Relaxed surfaces of RuO4 (P-43n)

Miller indices refer to the conventional cell with roughly a = 8.5 Å. A slab's termination, or an adsorbate's site, needn't be the most stable one. Unless it was free, the lattice is the bulk crystal's, which may come from another functional.

A (100) slab (64 O and 16 Ru atoms), relaxed in r2SCAN+rVV10 with the first 32 atoms held:
80
Lattice="8.3081 0 0 0 8.3081 0 0 0 30.9078" pbc="T T F"
Ru 0 2.077 12.345
Ru 4.154 4.154 12.345
Ru 0 6.231 12.345
O 0.981 1.11 13.312
O 7.341 3.044 13.326
O 3.182 3.182 13.317
O 5.126 5.126 13.317
O 0.967 5.264 13.326
O 7.327 7.199 13.312
O 5.135 0.967 13.455
O 3.173 7.341 13.455
Ru 4.154 0 14.422
O 3.187 0.981 15.39
O 5.121 7.327 15.39
O 7.336 0.972 15.527
O 1.11 3.187 15.518
O 5.264 3.173 15.532
O 3.044 5.135 15.532
O 7.199 5.121 15.518
O 0.972 7.336 15.527
Ru 0 0 16.499
Ru 2.077 4.154 16.499
Ru 6.231 4.154 16.499
O 0.972 0.972 17.471
O 3.044 3.173 17.466
O 7.199 3.187 17.48
O 1.11 5.121 17.48
O 5.264 5.135 17.466
O 7.336 7.336 17.471
O 5.121 0.981 17.609
O 3.187 7.327 17.609
Ru 4.154 0 18.576
O 7.339 0.968 7.213
O 1.125 3.189 7.219
O 7.183 5.119 7.219
O 0.969 7.34 7.213
O 5.253 3.175 7.253
O 3.055 5.133 7.253
Ru 0 0 8.187
Ru 2.081 4.156 8.212
Ru 6.227 4.152 8.212
O 0.976 0.973 9.157
O 3.041 3.17 9.182
O 7.202 3.185 9.186
O 1.106 5.123 9.186
O 5.267 5.138 9.182
O 7.332 7.335 9.157
O 5.118 0.98 9.256
O 3.19 7.328 9.256
Ru 4.154 0 10.227
O 3.173 0.964 11.198
O 5.135 7.344 11.198
O 7.327 1.11 11.378
O 0.967 3.045 11.365
O 5.126 3.181 11.374
O 3.182 5.127 11.374
O 7.341 5.263 11.365
O 0.981 7.198 11.378
O 3.174 0.966 19.546
O 5.134 7.343 19.546
O 7.322 1.111 19.671
O 0.968 3.04 19.656
O 5.122 3.178 19.679
O 3.186 5.13 19.679
O 7.34 5.268 19.656
O 0.986 7.197 19.671
Ru -0.001 2.075 20.638
Ru 0.001 6.233 20.638
Ru 4.154 4.154 20.652
O 0.977 1.105 21.604
O 7.345 3.043 21.622
O 3.179 3.188 21.625
O 5.129 5.121 21.625
O 0.963 5.265 21.622
O 7.332 7.203 21.604
O 5.137 0.972 21.857
O 3.171 7.336 21.857
Ru 4.154 0 22.822
O 3.192 0.974 23.795
O 5.116 7.334 23.795

A (110) slab (64 O and 16 Ru atoms), relaxed in r2SCAN+rVV10:
80
Lattice="8.3081 0 0 0 11.7494 0 0 0 26.1894" pbc="T T F"
O 6.637 3.832 6.119
O 6.943 1.199 6.837
O 3.226 7.409 7.271
O 7.385 10.01 7.251
Ru 6.897 2.781 7.406
O 0.061 3.151 8.133
O 5.64 2.949 8.514
O 0.926 11.627 8.485
O 5.227 6.068 8.587
Ru 4.211 7.414 8.631
O 5.143 8.814 8.641
Ru 0.042 10.197 8.612
O 1.103 8.894 8.717
O 5.113 0.026 8.754
O 0.959 5.878 8.806
O 3.257 7.366 10.017
O 7.383 10.253 9.989
Ru 4.161 0.037 10.14
O 3.193 1.414 10.14
O 3.181 10.416 10.149
O 7.377 1.41 10.244
O 3.255 4.42 10.207
Ru 0.037 5.942 10.209
O 7.395 7.334 10.187
O 7.341 4.592 10.268
O 5.146 0.034 11.506
Ru 0.042 1.46 11.617
O 0.999 2.844 11.574
O 5.189 3.072 11.616
Ru 4.199 4.434 11.599
O 5.154 5.821 11.622
O 1.045 5.951 11.557
O 1.031 0.099 11.652
O 5.301 8.835 11.71
O 1.158 8.871 11.726
O 7.376 1.484 12.989
O 3.202 4.426 12.955
O 3.088 7.476 13.088
O 7.242 7.476 13.101
Ru 2.12 8.853 13.106
Ru 6.274 8.853 13.083
O 3.087 10.23 13.127
O 7.241 10.23 13.062
O 3.222 1.484 13.2
O 7.356 4.426 13.235
O 5.185 0.099 14.538
O 1.147 8.835 14.48
O 5.312 8.871 14.464
Ru 4.196 1.46 14.572
O 5.153 2.844 14.616
O 1.035 3.072 14.574
Ru 0.045 4.434 14.591
O 1 5.821 14.567
O 5.199 5.951 14.632
O 0.992 0.034 14.684
O 3.223 1.41 15.946
O 3.187 4.592 15.921
Ru 0.007 0.037 16.05
O 7.347 1.414 16.049
O 7.409 4.42 15.983
Ru 4.191 5.942 15.981
O 3.241 7.334 16.003
O 7.335 10.416 16.04
O 7.411 7.366 16.172
O 3.229 10.253 16.201
O 0.959 0.026 17.435
O 5.113 5.878 17.384
O 0.989 8.814 17.548
O 5.257 8.894 17.473
O 1.073 6.068 17.603
Ru 0.057 7.414 17.559
Ru 4.196 10.197 17.578
O 1.486 2.949 17.676
O 5.08 11.627 17.705
O 4.215 3.151 18.057
Ru 2.743 2.781 18.784
O 7.38 7.409 18.919
O 3.231 10.01 18.938
O 2.789 1.199 19.352
O 2.483 3.832 20.07

A (100) slab (64 O and 16 Ru atoms), relaxed in r2SCAN+rVV10 with the first 43 atoms held:
80
Lattice="8.3081 0 0 0 8.3081 0 0 0 32.9895" pbc="T T F"
Ru 0 0 12.336
Ru 2.077 4.154 12.336
Ru 6.231 4.154 12.336
O 0.972 0.972 13.308
O 3.044 3.173 13.303
O 7.199 3.187 13.317
O 1.11 5.121 13.317
O 5.264 5.135 13.303
O 7.336 7.336 13.308
O 5.121 0.981 13.446
O 3.187 7.327 13.446
Ru 4.154 0 14.413
O 3.173 0.967 15.381
O 5.135 7.341 15.381
O 7.327 1.11 15.523
O 0.967 3.044 15.509
O 5.126 3.182 15.518
O 3.182 5.126 15.518
O 7.341 5.264 15.509
O 0.981 7.199 15.523
Ru 0 2.077 16.49
Ru 4.154 4.154 16.49
Ru 0 6.231 16.49
O 0.981 1.11 17.457
O 7.341 3.044 17.471
O 3.182 3.182 17.462
O 5.126 5.126 17.462
O 0.967 5.264 17.471
O 7.327 7.199 17.457
O 5.135 0.967 17.6
O 3.173 7.341 17.6
Ru 4.154 0 18.567
O 3.187 0.981 19.535
O 5.121 7.327 19.535
O 7.336 0.972 19.672
O 1.11 3.187 19.663
O 5.264 3.173 19.677
O 3.044 5.135 19.677
O 7.199 5.121 19.663
O 0.972 7.336 19.672
Ru 0 0 20.644
Ru 2.077 4.154 20.644
Ru 6.231 4.154 20.644
O 5.11 3.174 7.197
O 3.198 5.134 7.197
Ru 4.154 4.154 8.171
O 3.166 3.191 9.138
O 5.143 5.117 9.138
O 5.137 0.957 9.23
O 3.171 7.351 9.23
Ru 4.154 0 10.202
O 3.19 0.984 11.171
O 5.118 7.324 11.171
O 7.338 0.971 11.363
O 1.108 3.19 11.356
O 5.268 3.172 11.365
O 3.041 5.136 11.365
O 7.201 5.118 11.356
O 0.97 7.337 11.363
O 0.973 0.972 21.615
O 3.047 3.177 21.61
O 7.195 3.185 21.628
O 1.113 5.123 21.628
O 5.261 5.131 21.61
O 7.335 7.336 21.615
O 5.122 0.981 21.821
O 3.186 7.327 21.821
Ru 4.154 0 22.791
O 3.182 0.967 23.763
O 7.32 1.107 23.808
O 0.971 3.038 23.792
O 7.337 5.27 23.792
O 0.988 7.201 23.808
O 5.126 7.341 23.763
Ru 8.301 2.082 24.771
Ru 0.007 6.226 24.771
O 7.326 3.059 25.732
O 0.982 5.249 25.732
O 0.959 1.125 25.759
O 7.349 7.183 25.759

A (210) slab (96 O and 24 Ru atoms), relaxed in r2SCAN+rVV10 with the first 48 atoms held:
120
Lattice="8.3081 0 0 0 18.5775 0 0 0 27.2395" pbc="T T F"
O 3.182 3.162 11.729
O 3.173 12.571 11.663
O 7.341 3.232 11.848
O 0.972 7.866 11.848
O 5.121 7.985 11.778
O 5.264 17.146 11.842
O 1.11 17.165 11.848
O 7.327 12.508 11.854
Ru 4.154 9.289 12.223
O 5.126 1.423 12.598
O 0.967 1.476 12.725
O 7.336 6.127 12.717
O 5.135 10.587 12.655
O 0.981 10.778 12.719
O 3.044 15.416 12.707
O 7.199 15.41 12.726
O 3.187 6 12.771
Ru 0 2.787 13.152
Ru 0 7.431 13.152
Ru 0 12.075 13.152
Ru 2.077 16.72 13.152
Ru 6.231 16.72 13.152
O 3.187 8.862 13.533
O 0.981 4.084 13.585
O 5.135 4.275 13.649
O 7.336 8.735 13.587
O 0.967 13.386 13.579
O 3.044 18.023 13.597
O 7.199 18.03 13.578
O 5.126 13.439 13.705
Ru 4.154 5.573 14.081
O 7.327 2.354 14.45
O 5.121 6.877 14.526
O 0.972 6.996 14.456
O 7.341 11.63 14.456
O 1.11 16.275 14.456
O 5.264 16.294 14.462
O 3.173 2.291 14.641
O 3.182 11.7 14.575
Ru 4.154 13.004 15.01
O 3.173 5.14 15.378
O 3.182 14.308 15.444
O 5.121 0.554 15.494
O 0.972 0.435 15.563
O 7.327 5.077 15.57
O 1.11 9.734 15.564
O 5.264 9.715 15.557
O 7.341 14.378 15.563
O 3.176 17.304 7.228
O 5.103 15.513 8.008
O 7.326 1.306 8.073
O 5.26 5.967 8.149
O 7.351 10.562 8.054
O 0.967 15.276 8.129
O 1.109 5.996 8.155
Ru 4.153 16.813 8.503
O 3.039 4.255 9.017
O 7.204 4.253 9.041
O 0.971 8.849 8.975
O 7.331 13.55 9.001
O 5.153 18.088 8.959
O 0.968 18.17 8.955
O 3.186 13.441 9.056
Ru 8.304 0.901 9.376
Ru 8.306 10.161 9.375
Ru 8.306 14.851 9.434
Ru 2.077 5.563 9.46
Ru 6.228 5.557 9.461
O 0.976 2.215 9.771
O 0.975 11.474 9.78
O 3.192 16.35 9.806
O 3.052 6.866 9.889
O 7.185 6.882 9.872
O 5.131 11.717 9.928
O 7.334 16.161 9.86
O 5.123 2.301 9.991
Ru 4.152 13.013 10.366
O 7.347 0.488 10.698
O 7.319 9.756 10.679
O 0.969 14.42 10.742
O 1.111 5.13 10.769
O 5.265 5.135 10.774
O 5.117 14.318 10.811
O 3.179 0.559 10.851
O 3.179 9.724 10.924
Ru 4.155 1.86 11.294
Ru 4.149 1.852 15.941
O 5.12 12.566 16.315
O 5.126 3.15 16.386
O 3.046 7.99 16.425
O 7.209 7.987 16.437
O 7.326 17.285 16.446
O 0.979 3.374 16.487
O 0.968 12.658 16.513
O 3.194 17.099 16.494
Ru 8.305 0.012 16.87
Ru 8.296 4.676 16.889
Ru 2.078 9.295 16.868
Ru 6.243 9.299 16.861
Ru 8.293 13.974 16.893
O 3.185 1.413 17.247
O 7.336 1.318 17.301
O 0.944 5.995 17.309
O 3.045 10.599 17.312
O 7.209 10.612 17.274
O 0.956 15.283 17.312
O 5.158 15.362 17.332
O 5.122 6.036 17.4
Ru 4.15 16.626 17.797
O 7.326 4.253 18.195
O 1.109 8.859 18.17
O 5.293 8.878 18.185
O 7.311 13.576 18.194
O 0.963 18.16 18.177
O 3.192 4.292 18.316
O 5.09 17.926 18.311
Ru 4.161 5.609 18.718
O 3.186 6.909 19.149
O 3.168 16.115 19.06
O 5.145 5.205 20.017

A (211) slab (128 O and 32 Ru atoms), relaxed in r2SCAN+rVV10 with the first 68 atoms held:
160
Lattice="11.7494 0 0 0 14.39 0 0 0 28.6833" pbc="T T F"
O 8.822 6.562 11.455
O 2.927 13.757 11.455
O 1.375 1.837 12.247
O 10.375 1.837 12.247
O 4.396 1.914 12.199
Ru 4.406 3.598 12.193
O 1.375 9.032 12.247
O 10.375 9.032 12.247
O 7.353 9.109 12.199
Ru 7.343 10.793 12.193
O 7.353 1.766 12.303
O 4.396 8.961 12.303
Ru 0 2.398 13.041
O 0 4.082 13.041
O 3.038 4.164 12.994
O 5.784 4.164 12.977
O 8.802 4.312 13.046
Ru 8.812 5.996 13.041
Ru 0 9.593 13.041
O 0 11.277 13.041
O 5.965 11.359 12.977
O 8.711 11.359 12.994
O 2.947 11.508 13.046
Ru 2.937 13.191 13.041
O 10.19 6.546 13.836
O 7.434 6.563 13.825
O 1.56 13.741 13.836
O 4.315 13.758 13.825
Ru 7.343 1.199 13.889
O 4.406 6.711 13.877
Ru 4.406 8.394 13.889
O 7.344 13.906 13.877
O 1.469 6.546 13.994
O 10.28 13.741 13.994
O 0 1.837 14.628
O 0 9.032 14.628
O 5.965 1.75 14.684
O 8.711 1.765 14.69
O 5.784 8.945 14.684
O 3.038 8.96 14.69
O 2.947 1.765 14.847
O 8.802 8.96 14.847
O 4.5 4.235 15.639
O 7.249 4.235 15.639
O 1.478 4.312 15.59
Ru 1.469 5.996 15.584
O 4.5 11.43 15.639
O 7.249 11.43 15.639
O 10.271 11.508 15.59
Ru 10.281 13.191 15.584
O 10.271 4.164 15.695
O 1.478 11.359 15.695
Ru 2.937 1.199 16.432
Ru 5.875 4.797 16.432
O 5.875 6.48 16.432
O 0.091 6.562 16.368
O 2.837 6.563 16.385
O 8.822 6.711 16.438
Ru 8.812 8.394 16.432
Ru 5.875 11.992 16.432
O 5.875 13.675 16.432
O 8.913 13.758 16.385
O 11.659 13.757 16.368
O 2.927 13.906 16.438
O 4.315 1.75 17.228
O 1.56 1.766 17.217
O 7.434 8.945 17.228
O 10.19 8.961 17.217
O 1.679 1.846 7.229
O 10.071 9.041 7.229
O 8.804 4.057 7.997
O 2.945 11.252 7.997
Ru 1.582 1.256 8.799
O 7.222 6.62 8.832
O 10.194 6.77 8.763
Ru 10.168 8.451 8.799
O 4.527 13.815 8.832
O 1.555 13.965 8.763
O 1.424 6.594 8.918
O 4.481 6.584 8.864
O 7.269 13.779 8.864
O 10.325 13.789 8.918
O 0.171 1.829 9.522
O 11.579 9.024 9.522
O 5.921 1.66 9.609
O 8.853 1.868 9.647
Ru 8.828 3.549 9.598
Ru 5.851 7.172 9.64
O 5.829 8.855 9.609
O 2.896 9.063 9.647
Ru 2.922 10.745 9.598
Ru 5.899 14.367 9.64
O 2.919 1.78 9.675
O 8.831 8.975 9.675
O 7.448 4.112 10.384
O 10.204 4.154 10.36
O 1.546 11.349 10.36
O 4.301 11.307 10.384
O 1.45 4.333 10.467
Ru 1.435 6.018 10.496
O 10.3 11.528 10.467
Ru 10.314 13.213 10.496
O 4.406 4.15 10.604
O 7.343 11.345 10.604
O 5.874 6.632 11.235
O 5.875 13.827 11.235
O 0.059 6.556 11.304
O 2.806 6.583 11.293
O 8.943 13.778 11.293
O 11.69 13.751 11.304
O 10.28 1.905 17.253
Ru 10.284 3.587 17.276
O 1.469 9.1 17.253
Ru 1.466 10.782 17.276
O 7.329 1.74 17.393
O 4.42 8.935 17.393
O 5.876 4.235 18.019
O 5.873 11.43 18.019
O 8.919 4.147 18.088
O 11.663 4.132 18.073
O 0.087 11.327 18.073
O 2.83 11.342 18.088
O 2.939 4.172 18.285
O 8.811 11.367 18.285
Ru 7.306 1.184 18.982
O 10.418 6.622 19.032
O 1.42 6.66 19.017
O 4.449 6.695 18.988
Ru 4.444 8.379 18.982
O 1.331 13.818 19.032
O 7.3 13.89 18.988
O 10.33 13.855 19.017
O 7.438 6.52 19.095
O 4.312 13.715 19.095
Ru 11.709 0.022 19.81
O 8.671 1.731 19.801
O 11.73 1.705 19.791
O 5.927 1.756 19.755
Ru 0.04 7.217 19.81
O 0.019 8.9 19.791
O 3.078 8.926 19.801
O 5.823 8.951 19.755
O 2.944 1.955 19.925
Ru 2.945 3.64 19.883
O 8.806 9.15 19.925
Ru 8.804 10.835 19.883
O 1.575 4.214 20.67
O 4.318 4.216 20.663
O 7.388 4.257 20.661
Ru 7.439 5.937 20.676
O 7.432 11.411 20.663
O 10.175 11.409 20.67
O 4.361 11.452 20.661
Ru 4.31 13.132 20.676
O 0.061 6.683 21.401
O 11.688 13.878 21.401
O 8.836 6.447 21.463
O 6.096 6.531 21.497
O 2.914 13.642 21.463
O 5.653 13.726 21.497

A (311) slab (160 O and 40 Ru atoms), relaxed in r2SCAN+rVV10 with the first 100 atoms held:
200
Lattice="11.7494 0 0 5.8747 19.4842 0 0 0 29.255" pbc="T T F"
Ru 11.749 17.713 11.812
O 11.749 9.799 12.025
O 5.965 9.703 12.065
O 8.711 9.717 12.073
O 7.434 14.592 12.057
O 10.19 14.574 12.065
O 16.155 14.729 12.134
O 11.749 19.371 12.105
O 5.965 19.462 12.056
O 8.711 19.46 12.073
O 8.822 0.113 12.151
O 1.478 4.819 12.228
O 4.5 4.899 12.185
O 7.249 4.899 12.185
O 10.271 4.984 12.151
O 2.947 9.69 12.228
O 13.218 14.546 12.22
Ru 8.812 1.771 12.438
Ru 10.281 6.642 12.438
Ru 16.155 16.384 12.438
Ru 5.875 5.314 13.064
O 7.434 2.175 13.318
O 10.19 2.193 13.309
O 8.913 7.061 13.326
O 11.659 7.063 13.309
O 5.784 16.788 13.317
O 14.788 16.803 13.326
O 11.749 16.884 13.278
O 1.469 2.33 13.387
O 5.875 6.972 13.358
O 2.927 7.198 13.403
O 4.5 11.985 13.438
O 7.249 11.985 13.438
O 13.228 12.069 13.404
O 4.406 2.147 13.472
O 10.271 11.905 13.481
O 8.802 16.775 13.481
Ru 1.469 3.985 13.691
Ru 2.937 8.856 13.691
Ru 13.218 13.728 13.691
Ru 5.875 12.399 14.317
O 5.875 4.485 14.53
O 2.837 4.403 14.578
O 11.84 4.389 14.57
O 4.315 9.26 14.57
O 13.309 9.278 14.562
O 10.28 9.415 14.639
O 5.875 14.057 14.61
O 11.84 14.149 14.561
O 14.586 14.146 14.578
O 8.822 4.376 14.733
O 7.344 9.233 14.725
O 8.822 14.283 14.656
O 13.228 18.99 14.733
O 7.249 19.07 14.69
O 16.249 19.07 14.69
O 10.271 19.154 14.656
Ru 4.406 1.328 14.943
Ru 10.281 11.071 14.943
Ru 8.812 15.942 14.943
Ru 0 0 15.569
O 3.038 1.747 15.831
O 5.784 1.75 15.814
O 8.913 11.489 15.831
O 11.659 11.474 15.822
O 5.875 11.57 15.783
O 7.434 16.345 15.823
O 10.19 16.363 15.814
O 11.749 1.658 15.863
O 8.802 1.884 15.908
O 10.375 6.671 15.943
O 13.124 6.671 15.943
O 7.353 6.755 15.909
O 13.218 16.5 15.892
O 4.396 6.591 15.986
O 14.677 11.461 15.986
O 16.155 16.318 15.977
Ru 8.812 3.543 16.196
Ru 7.343 8.414 16.196
Ru 13.218 18.156 16.196
Ru 11.749 7.085 16.822
O 5.875 18.655 17.035
O 10.19 3.946 17.075
O 7.434 3.964 17.067
O 4.406 4.101 17.144
O 11.749 8.743 17.115
O 5.965 8.835 17.066
O 8.711 8.832 17.083
O 11.84 18.559 17.075
O 14.586 18.574 17.083
O 1.469 3.919 17.23
O 2.947 8.969 17.161
O 7.353 13.676 17.238
O 4.396 13.84 17.161
O 10.375 13.756 17.195
O 13.124 13.756 17.195
O 8.822 18.546 17.238
Ru 4.406 5.757 17.448
Ru 14.687 10.628 17.448
Ru 16.155 15.499 17.448
O 8.865 0.769 7.131
O 7.565 5.777 7.245
O 13.066 15.557 7.262
O 13.084 13.032 8.335
O 14.699 17.789 8.323
O 1.401 3.085 8.431
O 10.41 3.124 8.406
O 7.437 3.272 8.359
O 2.954 7.826 8.391
O 4.461 3.059 8.482
O 4.32 12.785 8.464
Ru 14.712 19.446 8.603
Ru 7.463 4.922 8.688
Ru 13.104 14.678 8.693
Ru 11.78 3.527 9.298
O 7.449 0.395 9.455
O 10.211 0.37 9.49
O 6.05 5.359 9.496
O 14.504 15.055 9.547
O 4.447 0.57 9.629
O 11.801 5.19 9.562
O 8.798 5.285 9.645
O 2.985 5.379 9.628
O 11.752 15.061 9.619
O 1.473 0.371 9.714
O 7.345 10.162 9.731
O 10.383 10.195 9.672
O 13.124 10.215 9.678
O 4.372 10.315 9.653
O 8.814 14.954 9.712
Ru 4.454 2.225 9.94
Ru 2.966 7.044 9.877
Ru 4.357 11.974 9.936
Ru 11.747 10.621 10.556
O 4.339 7.497 10.742
O 13.333 7.464 10.744
O 3.08 2.642 10.82
O 5.828 2.625 10.827
O 11.757 2.716 10.774
O 11.734 12.282 10.84
O 5.745 12.421 10.779
O 14.745 12.376 10.839
O 7.348 7.66 10.85
O 8.802 12.493 10.919
O 10.374 17.308 10.934
O 13.121 17.304 10.923
O 7.35 17.383 10.899
O 8.805 2.598 10.972
O 10.283 7.462 10.97
O 16.15 17.216 10.976
Ru 7.343 9.312 11.181
Ru 8.812 14.155 11.189
Ru 7.344 19.04 11.187
Ru 11.749 14.173 18.075
O 3.04 6.171 18.338
O 5.782 6.161 18.33
O 11.757 6.258 18.286
O 13.316 11.03 18.337
O 4.31 11.054 18.323
O 5.781 15.916 18.321
O 14.786 15.906 18.339
O 1.432 1.436 18.413
O 4.446 1.396 18.437
O 7.197 1.352 18.448
O 7.359 11.18 18.389
O 11.749 15.831 18.366
O 10.185 1.235 18.49
O 8.804 6.133 18.541
O 10.33 10.955 18.491
O 8.79 16.092 18.493
Ru 1.427 3.096 18.698
Ru 7.358 12.835 18.697
Ru 8.804 17.761 18.728
Ru 5.825 1.8 19.319
O 11.784 3.521 19.54
O 11.753 13.352 19.541
O 2.775 3.503 19.62
O 5.847 3.459 19.6
O 10.306 8.456 19.645
O 5.989 13.241 19.583
O 8.73 13.249 19.581
O 7.434 18.212 19.591
O 10.176 18.182 19.605
O 16.102 18.223 19.647
O 4.518 8.458 19.736
O 7.276 8.461 19.692
O 8.8 3.666 19.773
Ru 10.181 0.392 19.948
Ru 10.361 10.111 19.947
Ru 8.796 5.333 20.023
Ru 5.91 8.886 20.583
O 8.785 0.762 20.811
O 5.801 0.99 20.788
O 11.774 10.475 20.78
O 11.525 0.835 20.857
O 7.417 5.761 20.886
O 10.158 5.766 20.905
O 5.912 10.545 20.858
O 9.033 10.548 20.886
O 5.936 8.086 22.059

A (310) slab (128 O and 32 Ru atoms), relaxed in r2SCAN+rVV10 with the first 68 atoms held:
160
Lattice="8.3081 0 0 0 26.2725 0 0 0 26.7369" pbc="T T F"
O 3.187 11.773 11.142
O 7.336 11.907 11.107
O 3.182 25.043 11.107
O 7.327 18.345 11.155
O 1.11 3.316 11.636
O 5.264 3.334 11.645
Ru 4.154 0 11.722
O 0.981 9.762 11.677
Ru 0 13.136 11.722
O 5.135 16.33 11.677
O 5.135 9.942 11.767
O 0.981 16.511 11.767
O 5.264 22.939 11.799
O 1.11 22.957 11.808
O 3.182 1.23 12.337
O 7.327 7.927 12.289
O 7.336 14.366 12.337
O 3.187 14.499 12.302
Ru 4.154 11.166 12.379
Ru 0 17.734 12.379
O 3.044 21.104 12.411
O 7.199 21.095 12.429
O 7.341 1.282 12.464
O 3.173 7.837 12.469
O 5.121 12.394 13.004
O 0.972 12.521 12.952
O 0.967 18.971 12.987
Ru 2.077 22.332 13.036
Ru 6.231 22.332 13.036
O 5.126 25.658 12.952
O 0.972 5.869 13.12
O 5.121 5.997 13.068
O 5.126 19.006 13.12
O 0.967 25.693 13.085
O 3.173 10.554 13.602
O 7.341 17.109 13.607
O 7.199 23.568 13.643
Ru 0 0.657 13.693
O 7.336 4.025 13.735
Ru 4.154 7.225 13.693
O 3.182 17.161 13.735
O 3.044 23.559 13.661
O 3.187 3.892 13.769
O 7.327 10.464 13.783
O 0.981 1.88 14.305
Ru 0 5.254 14.349
O 5.135 8.449 14.304
Ru 4.154 18.391 14.349
O 1.11 21.707 14.263
O 5.264 21.724 14.272
O 5.135 2.06 14.395
O 0.981 8.629 14.394
O 1.11 15.075 14.435
O 5.264 15.057 14.426
O 7.327 0.045 14.916
O 3.187 6.617 14.929
Ru 4.154 3.284 15.006
O 7.336 6.484 14.964
Ru 0 9.852 15.006
O 3.044 13.222 15.038
O 3.182 19.62 14.964
O 7.199 13.213 15.056
O 7.341 19.672 15.092
O 3.173 26.228 15.096
O 5.121 4.512 15.631
O 0.972 4.64 15.579
O 0.967 11.089 15.614
O 5.126 17.776 15.579
O 7.35 17.008 7.119
O 3.182 23.755 7.237
O 0.963 15.161 7.745
O 0.96 21.62 7.847
O 5.109 21.876 7.759
O 5.149 8.453 7.872
Ru 0.001 16.395 8.355
Ru 4.156 23.091 8.432
O 3.193 6.636 8.482
O 3.195 19.686 8.509
O 7.325 19.791 8.475
O 7.335 26.195 8.458
O 0.984 17.624 8.961
Ru 4.167 7.861 9.098
O 5.127 17.846 9.14
Ru 8.302 21.019 9.083
O 5.153 24.288 9.071
O 0.976 24.369 9.084
O 5.29 4.542 9.166
O 1.11 4.557 9.182
O 7.324 15.785 9.579
O 3.196 9.105 9.687
Ru 4.154 19.075 9.75
O 7.332 22.257 9.689
O 3.191 22.447 9.653
Ru 0.004 25.603 9.688
O 3.047 2.714 9.783
O 7.208 2.695 9.817
O 7.36 9.143 9.823
O 3.169 15.729 9.846
O 0.984 0.573 10.269
O 5.129 7.248 10.339
O 0.967 20.41 10.315
Ru 2.078 3.94 10.409
Ru 6.241 3.934 10.415
O 5.113 13.885 10.43
O 5.125 20.3 10.374
O 5.12 0.619 10.493
O 0.975 7.293 10.464
O 0.97 13.748 10.491
O 7.353 25.003 10.935
O 3.044 5.169 11.034
O 7.208 5.172 11.022
O 3.168 18.466 10.971
Ru 0.006 8.531 11.065
Ru 4.15 15.111 11.064
O 5.13 11.141 15.748
Ru 2.077 14.45 15.663
Ru 6.237 14.456 15.66
O 5.118 24.379 15.692
O 0.967 17.832 15.784
O 0.959 24.265 15.756
O 3.178 2.671 16.23
O 7.346 9.236 16.241
O 3.044 15.678 16.291
O 7.207 15.693 16.258
Ru 8.292 19.079 16.35
Ru 4.151 25.607 16.318
O 3.181 9.29 16.354
O 3.181 22.23 16.406
O 7.32 22.422 16.379
O 7.326 2.601 16.462
O 5.128 0.555 16.938
O 1.108 13.831 16.889
O 5.281 13.854 16.909
O 1.099 7.174 17.019
O 5.273 7.209 17.027
Ru 4.153 10.52 16.973
O 0.953 20.314 16.956
O 5.146 20.395 16.99
Ru 8.293 23.656 16.987
O 0.973 0.769 17.121
O 3.181 11.743 17.592
O 7.306 18.493 17.576
Ru 4.143 21.586 17.629
O 7.319 24.886 17.598
O 3.185 24.994 17.552
Ru 0.001 2.019 17.7
O 7.158 5.321 17.69
O 3.069 5.365 17.654
O 5.121 9.909 18.203
O 0.951 23.05 18.222
O 0.979 3.259 18.275
Ru 2.072 6.578 18.257
Ru 6.226 6.598 18.273
O 5.088 22.802 18.31
O 3.165 20.914 18.817
O 3.006 7.835 18.877
O 7.226 7.815 18.859
O 7.349 1.444 18.952
O 1.114 5.951 19.487
O 5.247 6.04 19.521
